Relaxed structures: R-3m Ba3V2O8(01-12) on F-43m InSb(110)

2 cells of Ba3V2O8(01-12) on 3 of InSb(110), with [01-1-1] along [1-1-2]; the film is strained by +2.1% and −1.7% in the plane and −0.1% along its normal. The learned potential PET-MAD placed the film on the substrate, for up to three pairs of terminations. DFT then relaxed up to 6 Å on each side of the interface, with the rest of the substrate held and the rest of the film rigid, and the same atoms of each slab alone.

The interface (24 Ba, 30 In, 64 O, 30 Sb and 16 V atoms), relaxed in r2SCAN+rVV10:
164
Lattice="4.6157 6.5275 0 -9.2313 6.5275 0 0 0 56" pbc="T T F"
Sb -4.616 5.098 7.556
Sb 0 5.098 7.556
Sb -4.616 11.625 7.556
In -2.311 3.734 8.373
In 2.305 3.734 8.373
In -2.311 10.262 8.373
In -4.609 6.472 10.057
In 0.006 6.472 10.057
In -4.609 13 10.057
Sb -6.917 8.11 10.151
Sb -2.302 8.11 10.151
Sb 2.314 8.11 10.151
In -2.308 3.264 12.425
In 2.308 3.264 12.425
Sb -4.616 4.896 12.425
Sb 0 4.896 12.425
In -2.308 9.791 12.425
Sb -4.616 11.423 12.425
In 0 0 14.733
Sb -2.308 1.632 14.733
In -4.616 6.527 14.733
In 0 6.527 14.733
Sb -6.924 8.159 14.733
Sb -2.308 8.159 14.733
In -2.308 3.264 17.041
In 2.308 3.264 17.041
Sb -4.616 4.896 17.041
Sb 0 4.896 17.041
In -2.308 9.791 17.041
Sb -4.616 11.423 17.041
In 0 0 19.349
Sb -2.308 1.632 19.349
In -4.616 6.527 19.349
In 0 6.527 19.349
Sb -6.924 8.159 19.349
Sb -2.308 8.159 19.349
In -2.308 3.264 21.657
In 2.308 3.264 21.657
Sb -4.616 4.896 21.657
Sb 0 4.896 21.657
In -2.308 9.791 21.657
Sb -4.616 11.423 21.657
In 0 0 23.964
Sb -2.308 1.632 23.964
In -4.616 6.527 23.964
In 0 6.527 23.964
Sb -6.924 8.159 23.964
Sb -2.308 8.159 23.964
In -2.416 3.418 26.126
Sb 0.108 4.683 26.099
Sb -4.772 4.904 26.303
In -2.387 9.694 26.336
In -6.73 9.647 26.374
Sb -4.589 11.514 26.399
In 0.087 6.932 27.662
In -0.046 0.522 28.453
Sb -2.393 2.039 28.531
Sb -2.334 7.971 28.578
In -4.747 6.527 28.654
Sb -6.836 8.425 28.909
O 4.122 6.295 30.442
O -1.413 10 30.731
O -4.74 5.933 30.769
Ba -4.056 10.432 30.758
Ba 0.202 7.881 31.218
O 0.324 2.229 31.514
V -5.28 4.587 31.726
V -0.546 0.855 31.849
O 2.572 7.957 32.507
O -4.078 3.687 32.598
O 0.844 5.559 32.622
O -5.999 10.481 32.632
Ba -1.417 4.144 32.722
O -1.615 6.887 32.712
O -3.835 8.719 32.699
Ba -6.444 7.82 32.84
O -6.454 5.09 32.858
O -8.922 6.613 33.101
V 1.916 4.586 33.521
V -2.787 7.731 33.628
O 1.02 3.29 34.208
O -3.704 6.647 34.55
Ba -3.99 10.876 34.564
Ba 0.651 7.562 34.666
O -1.934 8.776 34.704
O 2.558 5.56 34.784
O -2.297 3.37 35.146
O -6.979 6.655 35.198
Ba -5.004 4.554 35.302
Ba -0.342 1.275 35.436
O -5.432 8.961 35.698
O -0.734 5.665 35.753
V -1.647 4.387 36.394
V -6.262 7.651 36.394
O 2.098 7.282 37.083
O -0.146 8.84 37.072
O -2.518 10.545 37.083
O -4.762 12.104 37.072
Ba 1.913 4.512 37.24
Ba -2.703 7.776 37.24
O -0.642 3.457 37.412
O -2.89 5.006 37.392
O -5.258 6.721 37.412
O -7.505 8.27 37.392
V 0.856 7.902 38.084
V -3.76 11.166 38.084
O -0.063 6.649 38.794
O -4.678 9.912 38.794
Ba -0.422 1.216 39.097
Ba -5.038 4.479 39.097
O -3.037 2.364 39.291
O -7.652 5.628 39.291
O 1.185 3.521 39.691
O -3.431 6.785 39.691
Ba -1.432 4.674 39.886
Ba -6.048 7.938 39.886
O 2.817 5.772 40.187
O -1.798 9.036 40.187
V 1.905 4.514 40.899
V -2.711 7.778 40.899
O -1.211 2.439 41.576
O -3.582 4.145 41.587
O -5.826 5.703 41.576
O -8.197 7.409 41.587
Ba 0.849 7.903 41.744
Ba -3.767 11.167 41.744
O 0.662 5.133 41.897
O -1.706 6.848 41.917
O -3.954 8.397 41.897
O -6.322 10.112 41.917
V -0.208 1.502 42.588
V -4.824 4.765 42.588
O 3.519 6.759 43.279
O -1.096 10.023 43.279
Ba -1.473 4.62 43.647
Ba -6.089 7.883 43.647
O 0.483 2.501 43.807
O -4.132 5.764 43.807
O 0.168 6.934 44.228
O -4.448 10.197 44.228
Ba 2.128 4.815 44.354
Ba -2.488 8.079 44.354
O -2.865 2.641 44.718
O -7.481 5.905 44.718
V 0.86 7.915 45.463
V -3.756 11.179 45.463
Ba -0.212 1.506 46.155
O 0.035 4.276 46.187
Ba -4.828 4.77 46.155
O -2.293 5.939 46.183
O -4.581 7.54 46.187
O -6.909 9.203 46.183
O 1.918 6.906 46.356
O -0.443 8.578 46.353
O -2.698 10.17 46.356
O -5.059 11.841 46.353
V -1.285 4.892 47.152
V -5.901 8.156 47.152
O -2.216 3.597 47.628
O -6.832 6.86 47.628
Ba 2.077 4.759 47.877
Ba -2.539 8.023 47.877
O -0.635 5.793 48.437
O -5.25 9.057 48.437

The strained slab of R-3m Ba3V2O8(01-12) alone (24 Ba, 64 O and 16 V atoms), relaxed in r2SCAN+rVV10:
104
Lattice="4.6157 6.5275 0 -9.2313 6.5275 0 0 0 32" pbc="T T F"
O 3.624 6.423 7.049
O -1.001 9.699 7.053
Ba 0.707 7.592 7.589
Ba -3.909 10.848 7.588
O 0.766 1.949 7.794
O -3.874 5.234 7.813
V -0.433 0.894 8.299
V -5.058 4.161 8.311
O -1.79 1.699 9.066
O -6.416 4.949 9.092
O 0.828 5.468 9.131
O -3.789 8.729 9.136
O -1.387 7.121 9.154
O -6.003 10.383 9.153
Ba -1.743 4.434 9.359
Ba -6.355 7.692 9.356
O -4.246 3.14 9.461
O -8.866 6.407 9.463
V 1.905 4.482 10.034
V -2.709 7.745 10.038
O 1.066 3.178 10.756
O -3.544 6.441 10.765
Ba 0.619 7.544 11.148
Ba -3.996 10.809 11.146
O 2.561 5.477 11.278
O -2.051 8.742 11.28
O -2.335 3.314 11.703
O -6.952 6.579 11.703
Ba -0.389 1.228 11.834
Ba -5.006 4.492 11.838
O -0.773 5.603 12.213
O -5.389 8.867 12.213
V -1.656 4.334 12.913
V -6.272 7.598 12.913
O 2.088 7.228 13.601
O -0.156 8.787 13.59
O -2.527 10.492 13.601
O -4.772 12.05 13.59
Ba 1.904 4.459 13.758
Ba -2.712 7.723 13.758
O -0.652 3.404 13.931
O -2.899 4.953 13.911
O -5.268 6.668 13.931
O -7.515 8.217 13.911
V 0.846 7.849 14.602
V -3.769 11.113 14.602
O -0.072 6.596 15.313
O -4.688 9.859 15.313
Ba -0.432 1.162 15.616
Ba -5.047 4.426 15.616
O -3.046 2.311 15.81
O -7.662 5.575 15.81
O 1.175 3.468 16.21
O -3.44 6.732 16.21
Ba -1.442 4.621 16.404
Ba -6.058 7.885 16.404
O 2.808 5.719 16.706
O -1.808 8.982 16.706
V 1.895 4.461 17.418
V -2.72 7.724 17.418
O -1.22 2.386 18.095
O -3.591 4.092 18.106
O -5.836 5.65 18.095
O -8.207 7.355 18.106
Ba 0.84 7.85 18.263
Ba -3.776 11.114 18.263
O 0.652 5.08 18.416
O -1.716 6.795 18.435
O -3.964 8.344 18.416
O -6.332 10.059 18.435
V -0.218 1.449 19.107
V -4.833 4.712 19.107
O 3.51 6.706 19.797
O -1.106 9.97 19.797
Ba -1.483 4.567 20.165
Ba -6.098 7.83 20.165
O 0.474 2.448 20.326
O -4.142 5.711 20.326
O 0.159 6.881 20.747
O -4.457 10.144 20.747
Ba 2.119 4.762 20.872
Ba -2.497 8.026 20.872
O -2.875 2.588 21.237
O -7.49 5.852 21.237
V 0.85 7.862 21.982
V -3.765 11.125 21.982
Ba -0.222 1.453 22.674
O 0.025 4.223 22.706
Ba -4.837 4.717 22.674
O -2.303 5.886 22.701
O -4.59 7.487 22.706
O -6.919 9.15 22.701
O 1.908 6.853 22.875
O -0.453 8.525 22.872
O -2.707 10.117 22.875
O -5.068 11.788 22.872
V -1.295 4.839 23.671
V -5.911 8.103 23.671
O -2.226 3.543 24.147
O -6.842 6.807 24.147
Ba 2.068 4.706 24.395
Ba -2.548 7.97 24.395
O -0.644 5.74 24.956
O -5.26 9.004 24.956
